Relaxed surfaces of KPO2NH (R-3)

Miller indices refer to the conventional cell with roughly a = 12.9 Å, c = 10.3 Å. A slab's termination, or an adsorbate's site, needn't be the most stable one. Unless it was free, the lattice is the bulk crystal's, which may come from another functional.

A (11-20) slab (12 H, 12 K, 12 N, 24 O and 12 P atoms), relaxed in r2SCAN:
72
Lattice="8.0478 0 0 -3.7609 9.2262 0 0 0 28.0691" pbc="T T F"
O 1.363 3.808 8.019
K 3.526 8.624 8.051
H 2.123 5.371 8.808
O 0.42 1.529 8.866
P 1.086 2.859 9.124
O 4.581 4.541 9.128
K -1.227 8.874 9.219
N 2.573 6.166 9.296
H 3.237 3.283 9.625
O 4.957 7.092 9.57
K 5.845 2.253 9.821
P 4.177 5.825 9.77
N 2.58 2.536 9.898
O 0.09 6.652 9.868
O 1.789 8.561 10.003
H 0.074 4.694 10.06
P 1.483 7.092 10.194
N 0.155 3.695 10.283
N 4.126 5.51 11.441
P 2.765 2.1 11.525
H 4.081 4.498 11.597
O 2.421 0.648 11.671
N 1.719 6.689 11.828
O 4.144 2.55 11.934
P 0.089 3.376 11.932
H 1.043 5.967 12.108
K -1.534 7.097 12.132
O -0.752 2.158 12.177
N 1.676 3.029 12.424
O -0.295 4.651 12.637
P 3.207 6.367 12.57
K 5.406 0.21 12.795
H 2.143 3.852 12.823
O 3.897 7.657 12.886
O 2.934 5.406 13.697
K 0.762 0.673 13.982
K 5.406 3.94 14.087
O -0.527 8.433 14.372
H 4.024 0.761 15.246
O -1.491 6.182 15.183
K 0.762 4.403 15.274
O 2.701 9.188 15.432
P -0.8 7.472 15.499
N 4.491 1.584 15.645
O 6.919 2.455 15.892
K 3.94 6.742 15.937
H 1.364 7.873 15.962
P 6.079 1.237 16.138
O 2.024 2.063 16.135
N 0.687 7.15 16.241
O 3.746 3.965 16.399
H 2.086 0.115 16.472
P 3.403 2.513 16.544
N -1.72 8.33 16.629
N 6.012 0.918 17.787
P 0.923 6.748 17.875
H 2.333 9.145 18.009
O 0.618 5.278 18.066
N 3.587 2.077 18.171
K 0.322 2.36 18.249
O 2.317 7.188 18.201
P -1.77 8.014 18.3
H 2.93 1.331 18.445
O -2.551 6.747 18.499
N -0.166 7.674 18.773
O 1.586 0.072 18.941
P 5.081 1.754 18.945
K 3.633 4.965 18.851
O 5.748 3.084 19.203
H 0.283 8.468 19.261
O 4.805 0.805 20.05
K -1.12 5.216 20.018

A (10-11) slab (12 H, 12 K, 12 N, 24 O and 12 P atoms), relaxed in r2SCAN:
72
Lattice="8.0478 0 0 -1.8805 7.825 0 0 0 30.2718" pbc="T T F"
O 2.011 4.895 7.88
O 4.245 2.032 8.774
K -0.407 4.506 8.817
K 6.775 0.876 9
P 2.79 5.4 9.033
N 4.289 4.625 9.198
O 3.097 6.863 9.202
H 4.958 5.282 9.604
P 4.534 3.068 9.797
K 2.685 0.267 10.118
O 1.03 2.554 10.243
O 6.417 6.562 10.25
O 5.928 3.084 10.393
N 1.9 4.998 10.447
H 3.961 7.052 10.873
N 3.462 2.882 11.106
P 1.864 3.452 11.109
H 1.993 5.704 11.182
H 5.96 4.442 11.665
P 6.066 6.716 11.714
N 4.465 7.292 11.741
H 3.946 3.061 11.993
N 6.019 5.169 12.393
O 2.013 7.17 12.492
O 1.495 3.616 12.561
O -1.134 7.611 12.558
K 7.254 2.1 12.785
P 3.407 7.104 13.053
H 2.919 4.861 13.214
N 3.609 5.511 13.604
O 4.864 3.275 13.687
P 5.115 4.756 13.776
K 2.588 1.402 13.862
O 5.67 0.214 14.153
K 0.338 5.656 14.172
O 5.81 5.302 14.981
O 0.357 2.523 15.291
K 5.829 2.169 16.1
O 0.497 7.611 16.119
K 3.579 6.423 16.41
P 1.052 3.069 16.495
O 1.303 4.55 16.585
N 2.558 2.314 16.667
H 3.249 2.964 17.058
P 2.76 0.721 17.219
K -1.087 5.725 17.486
O 7.301 0.214 17.714
O 4.672 4.209 17.711
O 4.154 0.655 17.78
N 0.148 2.656 17.878
H 2.221 4.764 18.278
N 1.702 0.533 18.531
P 0.101 1.109 18.558
H 0.207 3.383 18.607
H 4.174 2.121 19.089
P 4.303 4.373 19.162
N 2.705 4.943 19.166
H 2.207 0.773 19.398
N 4.267 2.827 19.825
O 0.239 4.741 19.878
O -0.249 1.263 20.021
O 5.137 5.271 20.029
K 3.482 7.558 20.154
P 1.634 4.757 20.475
H 1.209 2.543 20.668
O 3.07 0.962 21.07
N 1.878 3.2 21.074
P 3.378 2.426 21.239
K -0.608 6.949 21.272
K 6.574 3.319 21.454
O 1.922 5.793 21.498
O 4.156 2.93 22.392

A (0001) slab (24 H, 24 K, 24 N, 48 O and 24 P atoms), relaxed in r2SCAN:
144
Lattice="12.6413 0 0 6.3206 10.9476 0 0 0 31.0911" pbc="T T F"
H 13.339 1.806 7.771
H 7.535 9.441 7.771
H 17.049 10.649 7.771
O 2.877 0.437 8.155
O 10.825 2.273 8.155
O 5.261 8.238 8.155
N 13.21 1.466 8.717
N 7.306 9.722 8.717
N 17.408 10.707 8.717
P 1.726 0.266 9.081
P 11.548 1.361 9.081
P 5.689 9.32 9.081
K 4.958 0.913 9.645
K 9.371 3.837 9.645
K 4.633 6.197 9.645
O 7.514 1.959 10.417
O 4.26 3.461 10.417
O 7.187 5.528 10.417
O 1.963 0.316 10.567
O 11.387 1.542 10.567
O 5.613 9.09 10.567
H 13.762 5.856 11.009
H 10.832 7.049 11.009
H 13.33 8.99 11.009
K 13.781 2.789 11.258
K 8.167 8.566 11.258
K 15.977 10.54 11.258
O 11.537 4.618 11.438
O 15.514 7.682 11.438
O 10.872 9.594 11.438
P 7.329 2.233 11.873
P 4.59 3.485 11.873
P 7.043 5.23 11.873
N 13.596 6.051 11.99
N 11.083 7.095 11.99
N 13.244 8.749 11.99
N 5.674 2.22 12.233
N 7.882 3.803 12.233
N 5.407 4.924 12.233
P 11.97 5.691 12.387
P 14.369 7.52 12.387
P 11.585 8.684 12.387
O 8.018 1.338 12.87
O 3.47 3.335 12.87
O 7.474 6.275 12.87
K 3.092 0.436 13.05
K 10.717 2.46 13.05
K 5.152 8.052 13.05
H 5.525 1.832 13.172
H 8.292 3.869 13.172
H 5.145 5.247 13.172
O 13.381 1.908 13.759
O 7.603 9.353 13.759
O 16.94 10.634 13.759
O 11.899 5.466 13.862
O 14.599 7.572 13.862
O 11.426 8.857 13.862
H 7.565 2.086 14.575
H 4.345 3.353 14.575
K 14.525 4.846 14.614
H 7.052 5.508 14.575
K 9.575 6.893 14.614
K 13.823 10.156 14.614
O 5.262 0.978 14.888
O 9.163 4.068 14.888
O 4.536 5.902 14.888
P 13.286 1.608 15.221
P 7.391 9.585 15.221
P 17.247 10.702 15.221
N 7.292 2.419 15.508
N 4.77 3.424 15.508
N 6.901 5.105 15.508
N 1.551 0.226 15.583
N 11.67 1.23 15.583
N 5.741 9.492 15.583
P 5.676 2.041 15.87
P 8.036 3.895 15.87
P 5.25 5.011 15.87
O 13.7 2.671 16.203
O 8.105 8.695 16.203
O 16.119 10.529 16.203
H 1.976 0.296 16.517
H 11.397 1.563 16.517
K 11.459 4.441 16.477
K 15.707 7.704 16.477
H 5.589 9.088 16.517
K 10.757 9.751 16.477
O 13.857 5.74 17.23
O 10.684 7.025 17.23
O 13.383 9.13 17.23
O 5.581 1.741 17.332
O 8.342 3.963 17.332
O 5.038 5.243 17.332
H 13.437 1.817 17.92
H 7.497 9.35 17.92
H 16.99 10.728 17.92
K 8.244 1.189 18.041
K 3.228 3.213 18.041
K 7.489 6.545 18.041
O 2.851 0.314 18.221
O 10.944 2.312 18.221
O 5.168 8.322 18.221
P 13.698 5.913 18.704
P 10.913 7.076 18.704
P 13.313 8.906 18.704
N 13.288 1.429 18.858
N 7.235 9.673 18.858
N 17.401 10.793 18.858
N 12.038 5.847 19.101
N 14.199 7.502 19.101
N 11.686 8.546 19.101
P 1.731 0.165 19.218
P 11.633 1.416 19.218
P 5.598 9.367 19.218
O 14.41 5.002 19.654
O 9.768 6.914 19.654
O 13.745 9.978 19.654
K 5.181 0.86 19.833
K 9.306 4.057 19.833
K 4.475 6.031 19.833
H 11.953 5.607 20.082
H 14.45 7.548 20.082
H 11.521 8.741 20.082
O 7.575 2.107 20.524
O 4.358 3.334 20.524
O 7.029 5.507 20.524
O 2.06 0.189 20.674
O 11.448 1.69 20.674
O 5.454 9.069 20.674
K 14.004 2.736 21.447
K 8.009 8.4 21.447
K 15.911 10.76 21.447
P 7.414 2.288 22.01
P 4.595 3.383 22.01
P 6.953 5.277 22.01
N 5.752 2.183 22.374
N 7.875 3.889 22.374
N 5.335 4.875 22.374
O 8.137 1.376 22.936
O 3.444 3.212 22.936
O 7.381 6.359 22.936
H 5.623 1.844 23.32
H 8.233 3.948 23.32
H 5.106 5.156 23.32

A (12-32) slab (24 H, 24 K, 24 N, 48 O and 24 P atoms), relaxed in r2SCAN with the first 80 atoms held:
144
Lattice="9.9633 0 0 3.0379 14.6745 0 0 0 31.3063" pbc="T T F"
O 6.314 14.096 12.248
H 1.845 7.65 12.264
N 12.135 10.867 12.326
P 6.011 8.255 12.442
P 10.878 9.74 12.445
O 10.574 3.899 12.639
N 4.754 7.128 12.561
H 5.08 10.345 12.622
O 7.228 7.731 13.135
O 4.215 2.721 13.181
H 2.75 10.847 13.174
K 6.603 4.923 13.261
N 5.484 9.648 13.259
O 8.066 12.528 13.32
P 7.26 13.799 13.367
N 5.352 0.39 13.465
O 2.515 6.304 13.491
K 3.794 13.498 13.506
H 6.282 0.061 13.753
K 9.664 6.736 13.935
O 10.779 9.354 13.897
P 3.835 6.853 13.963
P 5.035 1.912 14.133
K 9.169 2.029 14.161
O 11.092 14.086 14.2
H 2.587 8.704 14.344
O 6.354 2.461 14.606
N 3.517 8.376 14.631
K 8.113 9.942 14.59
P 4.647 9.641 14.73
K 2.267 3.842 14.835
O 3.841 10.911 14.776
N 6.423 13.791 14.837
O 4.655 6.044 14.916
H 9.157 12.592 14.922
O 1.642 1.034 14.962
N 4.115 1.637 15.535
O 8.258 4.866 15.457
H 6.827 13.094 15.474
P 2.858 0.51 15.655
P 10.993 13.7 15.652
H 7.024 1.116 15.832
O 5.593 9.344 15.849
N 9.736 12.573 15.771
O 12.209 13.176 16.345
H 4.694 1.618 16.384
O 9.196 8.166 16.391
N 7.428 0.419 16.469
O 10.009 3.299 16.53
K 11.584 10.368 16.471
P 9.204 4.57 16.576
K 5.738 4.268 16.716
N 10.334 5.834 16.675
O 7.497 11.749 16.701
H 1.3 5.506 16.963
O 2.759 0.125 17.106
K 4.682 12.181 17.145
P 8.816 12.298 17.173
P 10.016 7.357 17.343
O 3.072 4.856 17.41
K 4.187 7.474 17.371
H 7.569 14.149 17.554
K 10.057 0.712 17.8
O 11.336 7.906 17.816
N 8.499 13.821 17.841
P 6.591 0.411 17.94
O 5.785 1.682 17.986
N 8.367 4.562 18.047
K 7.248 9.287 18.045
H 1.138 3.363 18.132
O 9.636 11.489 18.126
O 6.623 6.479 18.172
H 8.771 3.865 18.684
N 9.097 7.082 18.745
O 3.276 10.311 18.667
P 2.973 4.47 18.861
P 7.84 5.955 18.865
N 1.716 3.343 18.981
H 2.042 6.561 19.042
O 7.537 0.114 19.059
O 1.171 2.916 7.842
H 8.977 1.692 8.563
O 11.138 8.477 9.097
P 0.964 2.634 9.269
N 9.537 1.617 9.403
H 10.137 4.766 9.355
N 10.453 4.096 10.045
O 12.32 12.068 10.048
O 2.039 2.028 10.136
P 2.211 8.289 10.138
K 4.267 14.055 10.107
O 3.062 7.051 10.228
N 3.311 9.593 10.214
K 8.816 7.903 10.318
H 4.27 9.257 10.312
O 7.229 0.963 10.427
K 4.512 1.363 10.785
P 8.607 1.421 10.798
P 3.102 11.098 10.902
H 7.626 3.404 10.96
O 6.169 8.667 11.005
K 7.138 11.178 11.169
K 2.909 4.646 11.315
O 4.465 11.575 11.388
N 8.409 2.994 11.459
P 9.629 4.202 11.511
O 8.87 5.497 11.544
H 4.155 7.185 11.712
N 11.367 8.342 11.653
K 10.463 13.109 11.665
O 9.41 0.606 11.77
O 9.656 10.291 11.76
O 4.195 3.919 19.546
O 4.441 13.604 19.537
K 3.388 1.101 19.641
H 9.696 7.025 19.594
N 2.484 5.868 19.653
O 4.981 8.713 19.762
P 4.222 10.008 19.795
N 5.441 11.216 19.847
O 9.386 2.635 19.919
K 10.942 9.565 19.992
K 6.713 3.032 20.137
O 7.682 5.543 20.301
H 6.225 10.806 20.346
P 0.785 3.112 20.404
P 5.244 12.789 20.508
K 9.339 12.847 20.521
O 6.622 13.248 20.879
H 9.581 4.953 20.994
K 5.035 6.307 20.988
N 10.54 4.617 21.092
O 10.789 7.159 21.078
K 9.584 0.155 21.199
P 1.677 5.921 21.169
O 11.812 12.182 21.17
O 1.531 2.142 21.258
N 3.398 10.115 21.261
N 4.313 12.593 21.903
H 3.714 9.444 21.951
P 2.923 11.576 22.037
O 2.713 5.733 22.209
H 4.874 12.518 22.744
O 2.717 11.294 23.464

A (02-21) slab (18 H, 18 K, 18 N, 36 O and 18 P atoms), relaxed in r2SCAN:
108
Lattice="9.9633 0 0 -1.9438 9.7718 0 0 0 33.0008" pbc="T T F"
O 9.272 2.914 7.748
H 7.215 1.392 7.956
N 7.765 1.059 8.74
P 9.096 2.124 8.978
K 7.619 8.617 9.025
O 5.436 0.106 9.365
O 0.259 1.306 9.57
H 8.279 4.074 9.798
K 2.849 0.097 9.894
P 6.768 0.406 9.96
N 8.572 3.201 10.216
H 5.698 2.221 10.704
O -0.613 7.628 10.701
O 5.644 9.14 10.667
N 6.481 1.691 11.07
O 1.126 5.779 11.32
P 7.672 2.795 11.585
K 1.034 3.062 11.611
P 0.342 6.998 11.678
K 6.693 6.72 11.847
O 6.928 4.016 12.047
H 2.421 7.824 12.216
N 1.463 8.191 12.16
O 2.386 0.789 12.575
O 8.563 2.089 12.563
O 4.208 7.087 12.674
H 2.246 5.432 12.804
N -0.528 6.592 13.083
P 1.187 9.444 13.255
K 5.239 9.608 13.369
H -0.118 5.744 13.486
N 2.821 5.124 13.605
K 4.763 2.847 13.665
O 7.707 8.399 13.764
O 4.438 0.022 13.916
P 4.07 6.235 13.896
O 0.577 4.025 14.193
P -1.047 7.679 14.27
O 5.273 5.499 14.407
N 0.214 8.794 14.492
K 0.319 1.275 14.621
K 7.765 4.331 14.747
H 3.123 8.139 14.713
P 1.889 4.405 14.827
N 3.518 7.28 15.116
H 0.782 8.498 15.294
O 6.38 2.028 15.547
O 2.706 3.334 15.479
O -1.152 6.882 15.543
H 0.617 6.036 15.766
N 1.539 5.624 15.953
O 8.126 0.198 16.076
K 6.172 7.16 16.439
P 7.311 1.38 16.523
P 2.653 6.796 16.478
K 3.791 1.017 16.561
O 1.838 7.979 16.925
N 8.425 2.553 17.048
H 9.346 2.141 17.235
O 1.152 1.295 17.457
O 7.257 4.843 17.522
O 3.583 6.149 17.454
H 7.238 9.451 17.707
N 6.445 0.896 17.885
P 8.075 3.771 18.174
H 6.841 0.038 18.288
K 2.199 3.846 18.254
K -0.319 6.901 18.38
N 7.805 9.155 18.509
O 4.691 2.677 18.594
P 1.047 0.498 18.731
O -0.577 4.152 18.807
P 5.893 1.942 19.104
O 5.526 8.155 19.084
O 0.313 9.549 19.237
K 5.201 5.33 19.336
N 7.142 3.052 19.396
H 0.118 2.433 19.515
K 2.78 8.341 19.631
P 6.833 8.505 19.746
N 0.528 1.584 19.918
H 7.717 2.745 20.197
O 5.755 1.089 20.327
O 1.4 6.088 20.438
O 7.578 7.388 20.425
H 7.542 0.353 20.785
N 6.556 9.758 20.841
O 3.035 4.161 20.954
K 3.27 1.457 21.154
P 9.621 1.179 21.323
K 8.93 5.115 21.39
P 2.291 5.382 21.416
O 8.837 2.397 21.681
N 3.482 6.486 21.931
O 0.613 0.549 22.3
H 4.265 5.956 22.297
O 2.375 8.808 22.333
N 1.391 4.975 22.785
P 3.195 7.771 23.041
K 7.114 8.08 23.106
H 1.685 4.103 23.203
O -0.259 6.871 23.431
O 4.528 8.07 23.635
P 0.867 6.053 24.022
K 0.4 9.331 23.976
N 2.199 7.118 24.261
H 2.748 6.785 25.045
O 0.692 5.262 25.253
